Relaxed structures: C2/m Ni3Sn4(100) on P-3m1 CaZn2As2(10-11)

3 cells of Ni3Sn4(100) on 2 of CaZn2As2(10-11), with [010] along [1-210]; the film is strained by +2.3% and +0.4% in the plane and −1.0% along its normal. The learned potential PET-MAD placed the film on the substrate, for up to three pairs of terminations. DFT then relaxed up to 6 Å on each side of the interface, with the rest of the substrate held and the rest of the film rigid, and the same atoms of each slab alone.

The interface (28 As, 14 Ca, 18 Ni, 24 Sn and 28 Zn atoms), relaxed in r2SCAN+rVV10:
112
Lattice="4.1336 0 0 0 15.6584 0 0 0 46.08" pbc="T T F"
Zn 4.13 2.436 6.955
Zn 2.063 10.265 6.955
As 2.062 3.704 7.074
As 4.129 11.533 7.074
Ca 4.125 5.819 7.397
Ca 2.058 13.649 7.397
As 4.125 0.099 7.52
As 2.058 7.928 7.52
Zn 2.06 1.232 8.424
Zn 4.127 9.061 8.424
Zn 2.067 4.061 9.576
Zn 0 11.891 9.576
As 4.131 5.314 10.305
As 2.064 13.143 10.305
Ca 2.063 7.471 10.545
Ca 4.13 15.301 10.545
As 2.064 1.788 10.828
As 4.131 9.617 10.828
Zn 0 3.026 11.492
Zn 2.067 10.855 11.492
Zn 0 5.731 12.784
Zn 2.067 13.56 12.784
As 2.067 6.963 13.492
As 0 14.792 13.492
Ca 2.067 1.282 13.73
Ca 0 9.111 13.73
As 0 3.43 13.967
As 2.067 11.259 13.967
Zn 2.067 4.662 14.675
Zn 0 12.492 14.675
Zn 2.067 7.367 15.968
Zn 0 15.197 15.968
As 2.067 0.77 16.676
As 0 8.6 16.676
Ca 0 2.919 16.913
Ca 2.067 10.748 16.913
As 2.067 5.067 17.151
As 0 12.896 17.151
Zn 0 6.299 17.859
Zn 2.067 14.129 17.859
Zn 2.067 1.175 19.152
Zn 0 9.004 19.152
As 0 2.407 19.86
As 2.067 10.236 19.86
Ca 2.067 4.556 20.097
Ca 0 12.385 20.097
As 0 6.704 20.334
As 2.067 14.533 20.334
Zn 0 0.107 21.043
Zn 2.067 7.936 21.043
Zn 0 2.812 22.335
Zn 2.067 10.641 22.335
As 0 11.903 22.962
As 2.067 4.003 23.101
Ca 0.001 6.189 23.306
Ca 2.068 14.031 23.251
As 0.001 0.549 23.51
As 2.068 8.333 23.55
Zn 0.001 9.6 24.071
Zn 2.068 1.732 24.368
Zn 0.002 12.348 25.405
Zn 2.069 4.396 25.588
As 0.004 5.716 26.237
As 2.069 13.549 26.217
Ca 0.002 15.524 26.293
As 0.005 9.981 26.546
Ca 2.071 7.815 26.785
As 2.069 2.119 26.961
Zn 2.072 11.291 27.078
Zn 4.128 3.712 27.703
Ni 0.012 1.464 28.46
Ni 0.005 6.098 28.545
Ni 0.006 11.226 28.584
Sn 2.076 0.042 29.238
Sn 2.072 5.188 29.55
Sn 2.073 10.343 29.661
Sn 0.007 7.998 30.268
Sn 0.007 13.206 30.259
Sn 0.007 2.9 30.511
Ni 0.009 0.27 30.914
Ni 0.006 5.481 31.163
Ni 0.007 10.647 31.197
Ni 2.075 14.4 31.626
Ni 2.074 9.114 31.847
Ni 2.074 3.937 31.853
Sn 2.075 1.337 32.297
Sn 2.074 6.596 32.344
Sn 2.074 11.865 32.314
Sn 0.008 14.707 33.349
Sn 0.007 4.284 33.508
Sn 0.007 9.485 33.497
Ni 2.074 2.888 34.314
Ni 2.074 8.107 34.314
Ni 2.074 13.327 34.314
Sn 0.009 1.521 35.168
Sn 0.009 6.74 35.168
Sn 0.009 11.96 35.168
Sn 2.077 4.379 36.348
Sn 2.077 9.598 36.348
Sn 2.077 14.818 36.348
Ni 2.075 1.795 36.758
Ni 2.075 7.015 36.758
Ni 2.075 12.234 36.758
Ni 0.008 0.265 37.505
Ni 0.008 5.485 37.505
Ni 0.008 10.704 37.505
Sn 0.008 2.912 38.253
Sn 0.008 8.132 38.253
Sn 0.008 13.351 38.253
Sn 2.074 0.72 39.187
Sn 2.074 5.939 39.187
Sn 2.074 11.159 39.187

The strained slab of C2/m Ni3Sn4(100) alone (18 Ni and 24 Sn atoms), relaxed in r2SCAN+rVV10:
42
Lattice="4.1336 0 0 0 15.6584 0 0 0 24" pbc="T T F"
Ni 0.015 1.059 6.814
Ni 0.014 6.279 6.814
Ni 0.016 11.498 6.814
Sn 2.081 5.053 7.394
Sn 2.083 10.271 7.394
Sn 2.082 15.491 7.394
Sn 0.016 2.908 8.416
Sn 0.016 8.126 8.417
Sn 0.016 13.346 8.417
Ni 0.016 0.265 9.177
Ni 0.016 5.484 9.176
Ni 0.016 10.703 9.176
Ni 2.083 3.977 9.796
Ni 2.084 9.196 9.797
Ni 2.083 14.415 9.797
Sn 2.083 1.405 10.307
Sn 2.083 6.624 10.307
Sn 2.083 11.844 10.307
Sn 0.017 4.31 11.499
Sn 0.017 9.529 11.499
Sn 0.017 14.749 11.499
Ni 2.084 2.919 12.309
Ni 2.084 8.138 12.309
Ni 2.084 13.358 12.309
Sn 0.018 1.552 13.163
Sn 0.018 6.771 13.163
Sn 0.018 11.991 13.163
Sn 2.087 4.41 14.344
Sn 2.087 9.63 14.344
Sn 2.087 14.849 14.344
Ni 2.085 1.826 14.754
Ni 2.085 7.046 14.754
Ni 2.085 12.265 14.754
Ni 0.017 0.296 15.5
Ni 0.017 5.516 15.5
Ni 0.017 10.735 15.5
Sn 0.017 2.943 16.248
Sn 0.017 8.163 16.248
Sn 0.017 13.382 16.248
Sn 2.083 0.751 17.183
Sn 2.083 5.971 17.183
Sn 2.083 11.19 17.183

The interface (28 As, 14 Ca, 18 Ni, 24 Sn and 28 Zn atoms), relaxed in r2SCAN+rVV10:
112
Lattice="4.1336 0 0 0 15.6584 0 0 0 46.08" pbc="T T F"
Zn 4.13 2.436 6.839
Zn 2.063 10.265 6.839
As 2.062 3.704 6.958
As 4.129 11.533 6.958
Ca 4.125 5.819 7.28
Ca 2.058 13.649 7.28
As 4.125 0.099 7.404
As 2.058 7.928 7.404
Zn 2.06 1.232 8.308
Zn 4.127 9.061 8.308
Zn 2.067 4.061 9.459
Zn 0 11.891 9.459
As 4.131 5.314 10.188
As 2.064 13.143 10.188
Ca 2.063 7.471 10.428
Ca 4.13 15.301 10.428
As 2.064 1.788 10.711
As 4.131 9.617 10.711
Zn 0 3.026 11.375
Zn 2.067 10.855 11.375
Zn 0 5.731 12.668
Zn 2.067 13.56 12.668
As 2.067 6.963 13.376
As 0 14.792 13.376
Ca 2.067 1.282 13.613
Ca 0 9.111 13.613
As 0 3.43 13.85
As 2.067 11.259 13.85
Zn 2.067 4.662 14.559
Zn 0 12.492 14.559
Zn 2.067 7.367 15.851
Zn 0 15.197 15.851
As 2.067 0.77 16.559
As 0 8.6 16.559
Ca 0 2.919 16.797
Ca 2.067 10.748 16.797
As 2.067 5.067 17.034
As 0 12.896 17.034
Zn 0 6.299 17.742
Zn 2.067 14.129 17.742
Zn 2.067 1.175 19.035
Zn 0 9.004 19.035
As 0 2.407 19.743
As 2.067 10.236 19.743
Ca 2.067 4.556 19.98
Ca 0 12.385 19.98
As 0 6.704 20.218
As 2.067 14.533 20.218
Zn 0 0.107 20.926
Zn 2.067 7.936 20.926
Zn 0 2.812 22.219
Zn 2.067 10.641 22.219
As 0 11.9 22.934
As 2.067 3.982 22.96
Ca 0 6.164 23.091
Ca 2.066 14.06 23.201
As 2.068 8.334 23.32
As 4.132 0.531 23.505
Zn 0.001 9.55 24.035
Zn 2.065 1.745 24.219
Zn 0.002 12.196 25.436
Zn 2.068 4.252 25.511
As 0.001 5.579 25.901
Ca 2.069 7.687 26.131
As 2.068 13.459 26.16
As 0.004 9.864 26.474
Ca 4.133 0 26.657
As 2.067 2.023 26.885
Zn 2.072 11.055 27.258
Zn 4.126 5.738 28.234
Sn 2.061 13.869 28.866
Sn 2.058 3.629 28.952
Sn 2.056 8.817 29.154
Ni 2.061 0.892 29.277
Ni 2.059 6.17 29.59
Ni 2.059 11.302 29.724
Ni 4.127 14.984 30.1
Ni 4.125 4.572 30.315
Sn 4.126 1.947 30.516
Ni 4.124 9.806 30.508
Sn 4.126 12.419 30.632
Sn 4.125 7.217 30.757
Sn 2.06 15.365 31.763
Sn 2.058 4.862 31.962
Sn 2.058 10.119 32.086
Ni 4.125 3.448 32.696
Ni 4.126 13.993 32.665
Ni 4.125 8.681 32.819
Sn 2.058 2.06 33.518
Sn 2.058 7.296 33.58
Sn 2.058 12.634 33.551
Sn 4.126 5.043 34.724
Sn 4.126 10.262 34.724
Sn 4.126 15.482 34.724
Ni 4.124 2.419 35.23
Ni 4.124 7.638 35.23
Ni 4.124 12.858 35.23
Ni 2.059 0.948 35.98
Ni 2.059 6.168 35.98
Ni 2.059 11.387 35.98
Sn 2.059 3.535 36.52
Sn 2.059 8.754 36.52
Sn 2.059 13.974 36.52
Sn 4.128 1.349 37.724
Sn 4.128 6.569 37.724
Sn 4.128 11.788 37.724
Ni 2.059 5.113 38.381
Ni 2.059 10.333 38.381
Ni 2.059 15.552 38.381
Sn 4.126 3.925 39.266
Sn 4.126 9.144 39.266
Sn 4.126 14.364 39.266

The strained slab of C2/m Ni3Sn4(100) alone (18 Ni and 24 Sn atoms), relaxed in r2SCAN+rVV10:
42
Lattice="4.1336 0 0 0 15.6584 0 0 0 24" pbc="T T F"
Sn 2.057 3.603 6.937
Sn 2.057 8.822 6.937
Sn 2.057 14.042 6.937
Ni 2.057 0.891 7.583
Ni 2.057 6.111 7.583
Ni 2.057 11.33 7.583
Ni 4.123 4.603 8.243
Ni 4.123 9.822 8.243
Ni 4.123 15.041 8.243
Sn 4.123 1.997 8.501
Sn 4.123 7.216 8.501
Sn 4.123 12.436 8.501
Sn 2.057 4.87 9.872
Sn 2.057 10.09 9.872
Sn 2.057 15.309 9.872
Ni 4.123 3.473 10.631
Ni 4.123 8.693 10.631
Ni 4.123 13.912 10.631
Sn 2.057 2.085 11.454
Sn 2.057 7.305 11.454
Sn 2.057 12.524 11.454
Sn 4.125 5.02 12.627
Sn 4.125 10.24 12.627
Sn 4.125 15.459 12.627
Ni 4.122 2.397 13.132
Ni 4.122 7.616 13.132
Ni 4.122 12.835 13.132
Ni 2.057 0.926 13.883
Ni 2.057 6.145 13.883
Ni 2.057 11.364 13.883
Sn 2.058 3.512 14.422
Sn 2.058 8.732 14.422
Sn 2.058 13.951 14.422
Sn 4.127 1.327 15.626
Sn 4.127 6.546 15.626
Sn 4.127 11.766 15.626
Ni 2.058 5.091 16.283
Ni 2.058 10.31 16.283
Ni 2.058 15.53 16.283
Sn 4.125 3.902 17.169
Sn 4.125 9.122 17.169
Sn 4.125 14.341 17.169

The interface (28 As, 14 Ca, 18 Ni, 24 Sn and 28 Zn atoms), relaxed in r2SCAN+rVV10:
112
Lattice="4.1336 0 0 0 15.6584 0 0 0 46.08" pbc="T T F"
Zn 4.13 2.436 6.848
Zn 2.063 10.265 6.848
As 2.062 3.704 6.967
As 4.129 11.533 6.967
Ca 4.125 5.819 7.289
Ca 2.058 13.649 7.289
As 4.125 0.099 7.413
As 2.058 7.928 7.413
Zn 2.06 1.232 8.317
Zn 4.127 9.061 8.317
Zn 2.067 4.061 9.468
Zn 0 11.891 9.468
As 4.131 5.314 10.197
As 2.064 13.143 10.197
Ca 2.063 7.471 10.437
Ca 4.13 15.301 10.437
As 2.064 1.788 10.72
As 4.131 9.617 10.72
Zn 0 3.026 11.384
Zn 2.067 10.855 11.384
Zn 0 5.731 12.677
Zn 2.067 13.56 12.677
As 2.067 6.963 13.385
As 0 14.792 13.385
Ca 2.067 1.282 13.622
Ca 0 9.111 13.622
As 0 3.43 13.859
As 2.067 11.259 13.859
Zn 2.067 4.662 14.568
Zn 0 12.492 14.568
Zn 2.067 7.367 15.86
Zn 0 15.197 15.86
As 2.067 0.77 16.569
As 0 8.6 16.569
Ca 0 2.919 16.806
Ca 2.067 10.748 16.806
As 2.067 5.067 17.043
As 0 12.896 17.043
Zn 0 6.299 17.751
Zn 2.067 14.129 17.751
Zn 2.067 1.175 19.044
Zn 0 9.004 19.044
As 0 2.407 19.752
As 2.067 10.236 19.752
Ca 2.067 4.556 19.989
Ca 0 12.385 19.989
As 0 6.704 20.227
As 2.067 14.533 20.227
Zn 0 0.107 20.935
Zn 2.067 7.936 20.935
Zn 0 2.812 22.228
Zn 2.067 10.641 22.228
As 0.007 11.873 22.896
As 2.056 4.021 22.966
Ca 4.116 6.186 23.176
Ca 2.081 13.997 23.19
As 0.011 0.546 23.407
As 2.044 8.315 23.436
Zn 4.107 9.569 23.971
Zn 2.081 1.767 24.192
Zn 0.028 12.357 25.368
Zn 2.028 4.36 25.477
As 4.084 5.63 26.087
As 2.119 13.545 26.155
Ca 0.111 15.635 26.213
As 4.078 9.979 26.456
Ca 2.006 7.787 26.592
As 2.15 2.14 26.804
Zn 1.949 11.377 27.28
Zn 0.094 3.234 27.561
Sn 3.933 5.727 28.792
Sn 3.943 10.677 29.101
Sn 3.71 0.127 29.185
Ni 1.661 1.609 29.586
Ni 1.861 6.834 29.756
Ni 1.861 11.979 29.763
Sn 3.797 3.037 30.44
Sn 3.908 8.226 30.505
Sn 3.905 13.349 30.578
Sn 1.782 0.1 31.634
Sn 1.794 5.275 31.682
Sn 1.827 10.5 31.788
Ni 1.769 2.716 32.083
Ni 1.827 7.896 32.115
Ni 1.82 13.111 32.167
Ni 3.867 4.158 32.944
Ni 3.885 9.366 33.02
Ni 3.866 14.623 32.962
Sn 3.846 1.589 33.457
Sn 3.873 6.791 33.468
Sn 3.885 12.041 33.508
Sn 1.806 3.842 34.638
Sn 1.806 9.061 34.638
Sn 1.806 14.281 34.638
Ni 3.874 0.004 35.434
Ni 3.874 5.224 35.434
Ni 3.874 10.443 35.434
Sn 1.808 1.376 36.245
Sn 1.808 6.595 36.245
Sn 1.808 11.815 36.245
Sn 3.877 3.798 37.587
Sn 3.877 9.018 37.587
Sn 3.877 14.237 37.587
Ni 3.874 1.169 37.84
Ni 3.874 6.388 37.84
Ni 3.874 11.608 37.84
Ni 1.81 2.676 38.495
Ni 1.81 7.896 38.495
Ni 1.81 13.115 38.495
Sn 1.809 0.16 39.253
Sn 1.809 5.379 39.253
Sn 1.809 10.599 39.253

The strained slab of C2/m Ni3Sn4(100) alone (18 Ni and 24 Sn atoms), relaxed in r2SCAN+rVV10:
42
Lattice="4.1336 0 0 0 15.6584 0 0 0 24" pbc="T T F"
Sn 3.85 0.387 6.868
Sn 3.85 5.607 6.869
Sn 3.85 10.826 6.869
Ni 1.783 1.604 7.706
Ni 1.783 6.823 7.706
Ni 1.783 12.042 7.706
Sn 3.85 3.093 8.386
Sn 3.85 8.312 8.386
Sn 3.85 13.532 8.386
Sn 1.784 0.069 9.615
Sn 1.784 5.289 9.616
Sn 1.784 10.508 9.616
Ni 1.784 2.708 10.047
Ni 1.784 7.928 10.047
Ni 1.784 13.147 10.047
Ni 3.85 4.167 10.9
Ni 3.85 9.386 10.9
Ni 3.85 14.606 10.9
Sn 3.851 1.599 11.374
Sn 3.851 6.819 11.374
Sn 3.851 12.038 11.374
Sn 1.784 3.857 12.553
Sn 1.784 9.077 12.553
Sn 1.784 14.296 12.553
Ni 3.852 0.02 13.349
Ni 3.852 5.239 13.349
Ni 3.852 10.459 13.349
Sn 1.786 1.391 14.16
Sn 1.786 6.611 14.16
Sn 1.786 11.83 14.16
Sn 3.855 3.814 15.501
Sn 3.855 9.033 15.501
Sn 3.855 14.253 15.501
Ni 3.852 1.184 15.755
Ni 3.852 6.404 15.755
Ni 3.852 11.623 15.755
Ni 1.788 2.692 16.41
Ni 1.788 7.911 16.41
Ni 1.788 13.131 16.41
Sn 1.787 0.175 17.168
Sn 1.787 5.395 17.168
Sn 1.787 10.614 17.168
